Relaxed crystal structures

Na2GeS3 (P21/c), relaxed in r2SCAN:
{"group": "P2_1/c", "cell": {"a": 6.879, "b": 15.346, "c": 5.82, "beta": 113.61}, "sites": [["Na", "4e", 0.0499, 0.167, 0.0154], ["Na", "4e", 0.2805, 0.5312, 0.1645], ["Ge", "4e", 0.4503, 0.1708, 0.6465], ["S", "4e", 0.1151, 0.1435, 0.5483], ["S", "4e", 0.326, 0.5671, 0.6718], ["S", "4e", 0.4804, 0.6925, 0.1998]]}

Na4SnGe2S6 (C2), relaxed in r2SCAN:
{"group": "C2", "cell": {"a": 6.797, "b": 11.746, "c": 7.699, "beta": 107.02}, "sites": [["Sn", "2a", 0, 0.328, 0], ["Na", "2a", 0, 0.6587, 0], ["Na", "2b", 0, 0.4926, 0.5], ["Na", "2b", 0, 0.1705, 0.5], ["Na", "2b", 0, 0.8145, 0.5], ["Ge", "4c", 0.0524, -0.0074, 0.1626], ["S", "4c", 0.7704, -0.0096, 0.2528], ["S", "4c", 0.2375, 0.1498, 0.2523], ["S", "4c", 0.2416, 0.8364, 0.2504]]}

Li2GeS2 (P21/m), relaxed in r2SCAN:
{"group": "P2_1/m", "cell": {"a": 6.849, "b": 4.091, "c": 7.132, "beta": 92.94}, "sites": [["Ge", "2e", -0.0253, 0.25, 0.089], ["S", "2e", 0.1849, 0.25, 0.3386], ["S", "2e", 0.6667, 0.25, 0.1766], ["Li", "2e", -0.1558, 0.25, 0.4822], ["Li", "2e", 0.5302, 0.25, 0.8379]]}

Na3Li2Ge2S5 (P-1), relaxed in r2SCAN:
{"group": "P-1", "cell": {"a": 10.882, "b": 7.66, "c": 6.989, "alpha": 73.09, "beta": 73.44, "gamma": 68.33}, "sites": [["Ge", "2i", 0.1045, 0.9311, 0.071], ["Ge", "2i", 0.3156, 0.8882, 0.8201], ["S", "2i", 0.1054, 0.1274, 0.2542], ["S", "2i", 0.1145, 0.64, 0.2765], ["S", "2i", 0.3144, 0.1775, 0.6293], ["S", "2i", 0.3223, 0.6866, 0.6406], ["S", "2i", 0.485, 0.7629, -0.0191], ["Na", "2i", 0.2349, 0.3952, 0.9466], ["Na", "2i", 0.4069, 0.9606, 0.3002], ["Na", "2i", 0.4058, 0.4826, 0.3026], ["Li", "2i", 0.118, 0.8212, 0.5184], ["Li", "2i", 0.11, 0.3051, 0.5068]]}

KLiGeS2 (P21/m), relaxed in r2SCAN:
{"group": "P2_1/m", "cell": {"a": 7.864, "b": 4.283, "c": 7.229, "beta": 96.92}, "sites": [["Ge", "2e", 0.9782, 0.25, 0.0879], ["S", "2e", 0.1642, 0.25, 0.3541], ["S", "2e", 0.7189, 0.25, 0.1764], ["Li", "2e", 0.879, 0.25, 0.4796], ["K", "2e", 0.5489, 0.25, 0.7627]]}

Mg2GeS2Cl2 (P21/m), relaxed in r2SCAN:
{"group": "P2_1/m", "cell": {"a": 13.023, "b": 3.886, "c": 7.899, "beta": 123}, "sites": [["Ge", "2e", 0.949, 0.25, 0.0063], ["S", "2e", 0.9778, 0.25, 0.3097], ["S", "2e", 0.7683, 0.25, 0.7146], ["Mg", "2e", 0.8609, 0.25, 0.4912], ["Mg", "2e", 0.3754, 0.25, 0.4879], ["Cl", "2e", 0.2843, 0.25, 0.7015], ["Cl", "2e", 0.4857, 0.25, 0.308]]}

Li3GeS2Cl (P21/m), relaxed in r2SCAN:
{"group": "P2_1/m", "cell": {"a": 10.531, "b": 4.153, "c": 6.89, "beta": 112.48}, "sites": [["Ge", "2e", 0.9859, 0.25, 0.0829], ["S", "2e", 0.1342, 0.25, 0.4131], ["S", "2e", 0.7689, 0.25, 0.0616], ["Li", "2e", 0.8929, 0.25, 0.44], ["Li", "2e", 0.3388, 0.25, 0.9267], ["Li", "2e", 0.6203, 0.25, -0.3266], ["Cl", "2e", 0.4893, 0.75, 0.7151]]}

GeS2 (P42/nmc), relaxed in r2SCAN:
{"group": "P4_2/nmc", "origin": 1, "cell": {"a": 3.486, "c": 11.5}, "sites": [["Ge", "2a", 0, 0, 0], ["S", "4d", 0, 0.5, 0.1222]]}

Ca4GeS5 (I4), relaxed in r2SCAN:
{"group": "I4", "cell": {"a": 8.962, "c": 5.684}, "sites": [["Ca", "8c", 0.1016, 0.3004, 0], ["Ge", "2a", 0, 0, 0.4715], ["S", "2a", 0, 0, 0.0509], ["S", "8c", 0.0997, 0.2985, 0.4983]]}

Mg4GeS5 (I4), relaxed in r2SCAN:
{"group": "I4", "cell": {"a": 8.309, "c": 5.278}, "sites": [["Mg", "8c", 0.1036, 0.301, 0], ["Ge", "2a", 0, 0, 0.486], ["S", "2a", 0, 0, 0.0228], ["S", "8c", 0.1039, 0.3067, 0.5008]]}

Ca4GeSeS4 (I4), relaxed in r2SCAN:
{"group": "I4", "cell": {"a": 9.039, "c": 5.702}, "sites": [["Ca", "8c", 0.1045, 0.3056, 0], ["Ge", "2a", 0, 0, 0.4798], ["Se", "2a", 0, 0, 0.0318], ["S", "8c", 0.1004, 0.2982, 0.4991]]}

Ca4GeSeS4 (Pmn21), relaxed in r2SCAN:
{"group": "Pmn2_1", "cell": {"a": 4.031, "b": 20.165, "c": 5.707}, "sites": [["Ge", "2a", 0, 0.0533, 0.98], ["Se", "2a", 0, 0.0454, 0.5314], ["Ca", "2a", 0, 0.8483, -0.011], ["S", "2a", 0, 0.8493, 0.4862], ["Ca", "2a", 0, 0.2502, -0.0148], ["S", "2a", 0, 0.2506, 0.485], ["Ca", "2a", 0, 0.6495, -0.0149], ["S", "2a", 0, 0.6497, 0.4851], ["Ca", "2a", 0, 0.45, -0.0149], ["S", "2a", 0, 0.4501, 0.4851]]}

Ca4GeSeS4 (I4), relaxed in HSE06:
{"group": "I4", "cell": {"a": 9.041, "c": 5.707}, "sites": [["Ca", "8c", 0.1045, 0.3057, 0], ["Ge", "2a", 0, 0, 0.4799], ["Se", "2a", 0, 0, 0.0336], ["S", "8c", 0.1001, 0.2975, 0.4989]]}
